Relaxed point defects in Pb3TiO5 (P21)

Each is one defect in a periodic cell, named by the atoms that it adds and removes. Nearby atoms may have rearranged, and its site needn't be the most stable one. Unless it was free, the lattice is the bulk crystal's, which may come from another functional.

One interstitial Se atom (O40Pb24SeTi8, charge -2), loosely relaxed in r2SCAN:
73
Lattice="-0.6707 0 11.2791 10.5827 0 5.5965 -0.3353 10.5599 5.6396" pbc="T T T"
Pb 2.796 0.072 2.543
Pb -0.126 2.809 2.835
O 1.477 3.767 4.402
O 2.855 6.334 5.419
O 7.393 1.162 5.559
Pb -0.21 10.357 5.685
Ti 7.643 2.922 5.843
O 1.851 1.182 5.908
Ti 2.207 2.956 5.874
O 3.986 3.338 6.037
O 3.154 9.033 6.754
O 6.713 3.585 7.281
O 1.34 3.722 7.304
O 0.391 10.04 7.905
Pb 2.375 0.129 8.191
Pb 4.941 7.877 8.196
Pb -0.4 2.839 8.472
Pb 4.804 3.115 8.469
Pb -0.44 8.056 8.485
Se 5.466 0.334 8.606
Pb 7.488 5.409 8.72
Pb 2.002 5.535 8.84
O 9.583 4.769 9.021
O 4.18 5.275 9.126
O 3.065 8.631 9.494
O 8.476 8.807 9.594
O 1.243 3.725 10.059
O 6.578 3.78 10.057
O 5.84 7.971 10.253
O 0.439 8.625 10.868
Ti 2.202 8.177 11.04
Pb 5.07 10.155 11.001
O 7.963 6.259 11.123
Ti 7.593 8.04 11.064
Pb 10.129 5.273 11.192
Pb 4.668 5.5 11.315
O 2.405 6.385 11.252
Pb -0.614 10.558 11.383
Pb 4.882 0.019 11.49
O 1.689 1.146 11.579
Ti 1.947 2.921 11.56
Ti 7.315 3.005 11.558
O 6.935 1.26 11.721
O 9.117 3.311 11.81
O 3.704 3.36 11.831
O 8.967 8.755 12.254
O 6.475 9.02 12.399
O 3.056 9.095 12.381
O 0.966 3.637 12.945
O 6.446 3.816 12.958
O -0.104 10.041 13.527
Pb 7.757 10.518 13.468
Pb 7.488 0.149 13.975
Pb 4.683 2.9 14.047
Pb 4.676 8.201 14.088
Pb 1.686 5.464 14.332
Pb 7.236 5.519 14.368
O 3.789 4.859 14.601
O 9.292 4.788 14.685
O 2.676 8.771 15.124
O 8.236 8.847 15.154
O 6.309 3.874 15.693
O 0.08 8.444 16.26
O 5.554 8.523 16.528
Ti 1.848 8.116 16.59
Ti 7.348 8.219 16.646
Pb 4.343 5.292 16.781
O 7.719 6.446 16.778
Pb 9.784 5.242 16.886
O 8.747 3.299 17.46
O 8.032 9.135 18.075
O 5.081 10.036 19.406
Pb 9.592 8.081 19.642

One interstitial Se atom (O40Pb24SeTi8), loosely relaxed in r2SCAN:
73
Lattice="-0.6707 0 11.2791 10.5827 0 5.5965 -0.3353 10.5599 5.6396" pbc="T T T"
Pb 2.704 0.015 2.586
Pb -0.114 2.703 2.855
O 1.559 3.65 4.42
O 2.763 6.344 5.413
O 7.266 1.151 5.56
Pb 4.971 5.229 5.569
Pb -0.171 0.048 5.728
Pb -0.232 10.449 5.693
O 2.099 1.02 5.813
Ti 7.655 2.901 5.838
Ti 2.298 2.806 5.88
O 4.062 3.204 6.161
O 3.262 8.965 6.827
O 1.344 3.458 7.311
O 6.788 3.407 7.37
O 0.306 9.963 7.848
Pb 7.792 0.282 7.948
Pb 2.46 0.06 8.185
Pb 4.907 8.007 8.394
Pb -0.449 2.643 8.487
Pb 4.937 2.724 8.456
Pb 2.027 5.327 8.694
Pb 7.47 5.197 8.997
O 4.103 4.719 9.065
O 9.562 4.583 9.177
O 8.521 8.823 9.55
O 3.088 8.736 9.58
O 1.187 3.653 10.073
O 6.54 3.568 10.161
O 5.87 8.438 10.697
O 0.415 8.559 10.767
Ti 2.17 8.087 11.025
Ti 7.644 8.099 10.989
O 2.433 6.287 11.065
O 8.013 6.312 11.111
Pb -0.633 5.019 11.202
Pb 4.813 10.446 11.187
Pb 10.17 5.089 11.287
Pb 4.561 5.165 11.256
Pb 4.755 0.051 11.412
O 1.542 1.042 11.534
O 6.975 0.969 11.515
Ti 7.317 2.724 11.59
Ti 1.867 2.812 11.565
O 9.094 3.132 11.874
O 3.629 3.181 11.898
O 8.28 9.011 12.444
O 2.946 8.921 12.464
O 0.897 3.603 12.906
O 6.408 3.395 13.02
O 5.377 10.134 13.386
O 0.036 10.075 13.535
Pb 7.428 0.181 13.968
Pb 7.246 5.306 14.116
Pb 4.646 8.127 14.052
Pb 4.597 2.809 14.234
Pb 9.899 8.127 14.161
Pb 1.665 5.41 14.404
O 9.269 4.61 14.624
O 3.774 4.823 14.632
O 2.817 8.803 15.228
O 8.342 9.39 15.236
O 6.26 3.9 15.735
O 7.863 6.9 16
O 5.584 8.848 16.241
O 0.091 8.521 16.339
Ti 1.851 8.131 16.637
Ti 7.351 8.657 16.588
O 8.796 3.117 17.397
Se 7.282 6.33 17.72
O 8.171 9.345 18.086
O 5.033 10.026 19.197
Pb 9.646 8.105 19.596

One interstitial Se atom (O40Pb24SeTi8, charge +2), loosely relaxed in r2SCAN:
73
Lattice="-0.6707 0 11.2791 10.5827 0 5.5965 -0.3353 10.5599 5.6396" pbc="T T T"
Pb 2.631 0.062 2.528
Pb -0.069 2.82 2.872
O 1.536 3.763 4.394
O 2.898 6.342 5.376
Pb 4.998 5.191 5.583
O 1.873 1.106 5.824
O 7.601 0.912 5.866
Ti 7.741 2.744 5.888
Ti 2.216 2.894 5.865
O 3.988 3.232 6.187
O 3.217 9.017 6.807
O 6.809 3.405 7.319
O 1.296 3.65 7.251
Pb 2.568 0.079 8.036
O 0.057 9.884 8.05
Pb 4.897 8.074 8.435
Pb 4.892 2.84 8.469
Pb 7.512 5.336 8.579
Pb 2.031 5.42 8.704
O 9.634 4.776 8.917
Pb 7.429 0.421 8.996
O 4.134 4.845 8.978
O 3.085 8.848 9.557
O 1.174 3.704 10.04
O 6.588 3.8 10.052
Pb -0.106 0.131 10.262
O 5.993 8.582 10.639
O 8.062 6.473 10.824
O 0.406 8.533 10.793
Ti 7.767 8.222 10.881
O 2.508 6.364 11.022
Ti 2.214 8.137 10.998
Pb 10.172 5.292 11.086
Pb 4.69 5.276 11.174
O 7.012 1.144 11.414
Pb -0.543 10.546 11.392
Pb 5.08 10.528 11.386
O 1.707 1.074 11.509
Ti 1.935 2.894 11.499
Ti 7.312 2.953 11.497
O 9.089 3.364 11.707
O 3.694 3.312 11.767
O 2.998 8.936 12.447
O 8.483 8.937 12.508
Se 9.236 10.536 12.675
O 1.017 3.574 12.929
O 6.42 3.592 12.947
O 0.074 9.938 13.497
O 5.35 10.058 13.611
Pb 7.39 0.192 13.736
Pb 10.042 2.882 13.908
Pb 4.613 2.781 14.06
Pb 4.61 8.037 14.099
Pb 1.778 5.413 14.312
Pb 7.103 5.327 14.447
Pb 9.861 7.846 14.442
O 9.242 4.791 14.647
O 3.845 4.758 14.674
O 2.841 8.881 15.247
O 8.091 8.968 15.307
O 6.321 3.578 15.712
O 0.145 8.514 16.207
O 5.456 8.501 16.449
Ti 1.882 8.113 16.606
O 7.687 6.398 16.707
Ti 7.227 8.143 16.726
Pb 9.844 5.114 16.851
Pb 4.304 10.444 16.982
O 8.824 3.171 17.427
O 7.951 9.017 18.164
O 4.972 10.094 19.152
Pb 9.631 7.973 19.541
O 8.062 9.04 20.863

One interstitial Se atom (O40Pb24SeTi8, charge +4), loosely relaxed in r2SCAN:
73
Lattice="-0.6707 0 11.2791 10.5827 0 5.5965 -0.3353 10.5599 5.6396" pbc="T T T"
O 1.484 3.747 4.433
Pb 5.087 5.236 5.58
O 7.386 1.131 5.7
O 2.023 1.106 5.845
Ti 2.29 2.93 5.85
Ti 7.716 2.925 5.856
Ti 2.333 8.156 5.912
O 4.057 3.288 6.094
O 2.723 6.483 6.108
O 0.924 8.933 7.077
O 1.438 3.568 7.339
O 6.846 3.567 7.335
Pb 2.868 0.516 7.853
Pb 7.739 0.208 7.959
Pb 2.273 10.44 8.199
Pb -0.406 2.754 8.407
Pb 10.375 2.85 8.414
Pb 5.091 8.074 8.431
Pb 5.029 2.873 8.54
Pb 2.101 5.424 8.628
Pb 7.371 5.301 8.844
O 9.557 4.823 8.997
O 4.184 4.861 9.059
O 8.351 8.532 9.372
O 3.269 8.767 9.649
O 6.614 3.644 10.117
O 1.129 3.664 10.123
O 0.484 8.655 10.486
O 5.891 8.469 10.859
Ti 7.667 8.063 11.012
Ti 2.199 8.153 10.997
Pb 5 10.551 11.023
Pb -0.562 5.058 11.114
O 2.387 6.379 11.141
Pb 10.139 5.223 11.201
O 7.95 6.297 11.231
Pb -0.635 10.511 11.157
Pb 4.532 5.261 11.295
Pb 4.881 0.129 11.458
Ti 1.843 2.805 11.58
Ti 7.375 2.923 11.625
O 1.441 1.029 11.66
O 7.069 1.163 11.749
O 9.171 3.243 11.785
O 3.608 3.212 11.857
O 8.515 9.082 12.347
O 2.681 8.948 12.637
O 0.934 3.647 12.948
O 6.451 3.709 13.016
O 5.261 10.182 13.324
Pb 7.535 0.214 13.965
Pb 9.869 7.826 13.996
Pb 4.646 8.171 14.036
O 0.441 10.038 13.969
Pb 4.638 2.865 14.128
Pb 1.688 5.313 14.324
Pb 7.204 5.418 14.299
Se 1.056 8.482 14.322
O 9.267 4.702 14.573
O 3.79 4.838 14.677
O 8.371 9.109 15.195
O 2.476 8.729 15.333
O 6.293 3.893 15.772
O 0.118 8.234 15.811
O 5.554 8.823 16.191
Ti 7.322 8.492 16.578
Pb -0.871 10.318 16.709
O 7.685 6.8 17.032
O 8.836 3.211 17.41
O 8.196 9.361 18.001
O 2.929 9.134 18.094
Pb 8.878 7.418 19.069
O 5.145 10.144 19.273

One interstitial Se atom (O40Pb24SeTi8, charge -1, atomic moments summing to 0.8 μB), loosely relaxed in r2SCAN:
73
Lattice="-0.6707 0 11.2791 10.5827 0 5.5965 -0.3353 10.5599 5.6396" pbc="T T T"
Pb 2.786 0.106 2.541
Pb -0.108 2.812 2.842
O 1.513 3.744 4.427
O 2.869 6.33 5.455
O 7.441 1.146 5.586
Pb -0.185 10.379 5.653
Ti 7.677 2.912 5.836
O 1.868 1.169 5.935
Ti 2.212 2.939 5.916
O 3.993 3.346 6.178
O 3.16 9.044 6.762
O 6.755 3.601 7.282
O 1.293 3.692 7.313
O 0.378 10.078 7.897
Pb 2.331 0.104 8.206
Pb 4.913 7.915 8.216
Pb 4.927 3.096 8.444
Se 5.435 0.422 8.497
Pb -0.454 2.834 8.494
Pb -0.409 8.076 8.464
Pb 7.532 5.446 8.729
Pb 1.985 5.475 8.796
O 9.605 4.777 9.039
O 4.173 5.091 9.05
O 3.078 8.679 9.501
O 8.454 8.808 9.601
O 6.59 3.798 10.046
O 1.219 3.723 10.058
O 5.829 8.044 10.28
O 0.451 8.601 10.852
Ti 2.217 8.163 11.028
Pb 5.038 10.176 11.035
O 7.961 6.306 11.127
Ti 7.57 8.076 11.087
Pb 10.127 5.267 11.218
O 2.45 6.369 11.186
Pb 4.678 5.415 11.29
Pb -0.617 10.532 11.374
Pb 4.863 0.022 11.463
O 1.681 1.151 11.571
Ti 1.94 2.926 11.556
Ti 7.308 2.999 11.555
O 6.918 1.258 11.694
O 3.707 3.346 11.818
O 9.101 3.309 11.824
O 8.925 8.829 12.268
O 3.053 9.068 12.397
O 6.408 9.032 12.496
O 6.423 3.825 12.937
O 0.984 3.642 12.956
O -0.131 10.024 13.533
Pb 7.81 10.531 13.466
Pb 7.472 0.133 13.956
Pb 4.695 2.899 14.066
Pb 4.62 8.139 14.076
Pb 1.68 5.447 14.363
Pb 7.231 5.522 14.376
O 3.8 4.863 14.631
O 9.293 4.818 14.675
O 2.674 8.759 15.138
O 8.289 8.863 15.159
O 6.327 3.846 15.684
O 0.075 8.426 16.288
O 5.559 8.569 16.409
Ti 1.847 8.109 16.612
Ti 7.35 8.231 16.613
Pb 4.347 5.297 16.816
O 7.698 6.456 16.753
Pb 9.786 5.264 16.878
O 8.772 3.305 17.445
O 8.012 9.122 18.066
O 5.06 10.02 19.33
Pb 9.567 8.066 19.656

One interstitial Se atom (O40Pb24SeTi8, charge +1, atomic moments summing to 0.8 μB), loosely relaxed in r2SCAN:
73
Lattice="-0.6707 0 11.2791 10.5827 0 5.5965 -0.3353 10.5599 5.6396" pbc="T T T"
Pb 2.697 0.018 2.596
Pb -0.142 2.71 2.864
O 1.533 3.68 4.433
O 2.884 6.335 5.409
O 7.269 1.143 5.54
Pb 4.962 5.205 5.51
Pb -0.157 0.032 5.747
Pb -0.211 10.425 5.678
O 2.085 1.053 5.827
Ti 7.657 2.888 5.828
Ti 2.291 2.835 5.88
O 4.065 3.259 6.148
O 3.268 8.991 6.815
O 1.358 3.484 7.321
O 6.803 3.426 7.357
O 0.31 9.946 7.833
Pb 7.792 0.287 7.917
Pb 2.458 0.073 8.192
Pb 4.905 8.017 8.406
Pb -0.435 2.647 8.469
Pb 4.95 2.721 8.45
Pb 2.041 5.346 8.706
Pb 7.453 5.193 9.037
O 4.106 4.705 9.088
O 9.558 4.625 9.154
O 3.077 8.728 9.577
O 8.539 8.786 9.567
O 1.159 3.686 10.099
O 6.555 3.519 10.159
O 5.871 8.439 10.695
O 0.414 8.551 10.773
Ti 2.169 8.084 11.031
Ti 7.639 8.081 11.003
O 2.433 6.282 11.092
O 7.99 6.286 11.144
Pb -0.616 4.978 11.17
Pb 4.807 10.447 11.172
Pb 10.172 5.104 11.285
Pb 4.558 5.168 11.269
Pb 4.74 0.086 11.433
O 7.025 0.921 11.516
O 1.536 1.056 11.54
Ti 7.353 2.683 11.579
Ti 1.859 2.822 11.579
O 9.124 3.123 11.84
O 3.621 3.186 11.924
O 2.941 8.94 12.461
O 8.282 8.997 12.45
O 0.885 3.613 12.921
O 6.455 3.366 13.019
O 5.376 10.146 13.365
O 0.03 10.049 13.568
Pb 7.44 0.152 13.998
Pb 4.645 8.149 14.028
Pb 7.245 5.279 14.082
Pb 4.62 2.774 14.211
Pb 9.907 8.124 14.152
Pb 1.658 5.402 14.385
O 9.268 4.608 14.607
O 3.77 4.796 14.638
O 2.828 8.831 15.226
O 8.347 9.401 15.228
O 6.269 3.901 15.729
O 7.794 6.928 16.09
O 5.554 8.904 16.212
O 0.126 8.475 16.319
Ti 1.895 8.132 16.63
Ti 7.318 8.754 16.572
O 8.796 3.115 17.395
Se 7.062 6.349 17.663
O 8.151 9.278 18.109
O 5.032 10.038 19.215
Pb 9.678 8.095 19.632

One interstitial Se atom (O40Pb24SeTi8, charge +3, atomic moments summing to 0.8 μB), loosely relaxed in r2SCAN:
73
Lattice="-0.6707 0 11.2791 10.5827 0 5.5965 -0.3353 10.5599 5.6396" pbc="T T T"
Pb 2.639 0.068 2.49
Pb -0.078 2.831 2.885
O 1.531 3.75 4.4
O 2.889 6.327 5.366
Pb 4.994 5.186 5.581
Pb -0.203 0.024 5.81
O 7.65 0.887 5.872
O 1.87 1.104 5.864
Ti 7.752 2.736 5.887
Ti 2.209 2.896 5.883
O 3.981 3.233 6.206
O 3.197 9 6.801
Se 9.55 0.009 7.017
O 6.832 3.374 7.333
O 1.284 3.662 7.259
O 0.009 9.948 8.028
Pb 2.615 0.107 8.076
Pb 4.897 2.847 8.478
Pb 4.873 8.078 8.451
Pb 7.519 5.334 8.566
Pb 2.05 5.445 8.698
O 9.648 4.799 8.918
Pb 7.446 0.409 9.03
O 4.145 4.855 8.986
O 3.065 8.912 9.559
O 1.174 3.744 10.043
O 6.612 3.825 10.061
Pb -0.133 0.066 10.238
O 5.973 8.588 10.664
O 8.055 6.488 10.804
Ti 7.746 8.227 10.865
O 0.407 8.574 10.85
O 2.526 6.415 11.006
Ti 2.228 8.183 11.017
Pb 10.173 5.281 11.101
Pb 4.676 5.264 11.187
O 7.025 1.102 11.265
O 1.677 1.043 11.377
Pb 5.09 10.547 11.412
Ti 1.919 2.871 11.469
Ti 7.321 2.932 11.474
O 9.089 3.337 11.723
O 3.673 3.283 11.754
O 3.038 8.974 12.458
O 8.519 8.981 12.467
O 1.017 3.523 12.922
O 6.424 3.503 12.941
O 0.061 9.996 13.627
Pb 7.383 0.169 13.717
O 5.347 10.108 13.684
Pb 10.059 2.906 13.953
Pb 4.593 2.766 14.066
Pb 4.625 8.037 14.115
Pb 1.777 5.384 14.3
Pb 7.097 5.292 14.432
Pb 9.882 7.863 14.498
O 9.257 4.821 14.638
O 3.855 4.76 14.666
O 2.84 8.864 15.247
O 8.081 8.964 15.297
O 6.319 3.553 15.711
O 0.126 8.484 16.195
O 5.449 8.479 16.453
Ti 1.872 8.093 16.596
O 7.692 6.393 16.673
Ti 7.223 8.129 16.721
Pb 9.851 5.115 16.857
Pb 4.29 10.42 16.962
O 8.829 3.174 17.414
O 7.965 9.003 18.152
O 4.969 10.085 19.141
Pb 9.621 7.947 19.529
O 8.037 9.048 20.838
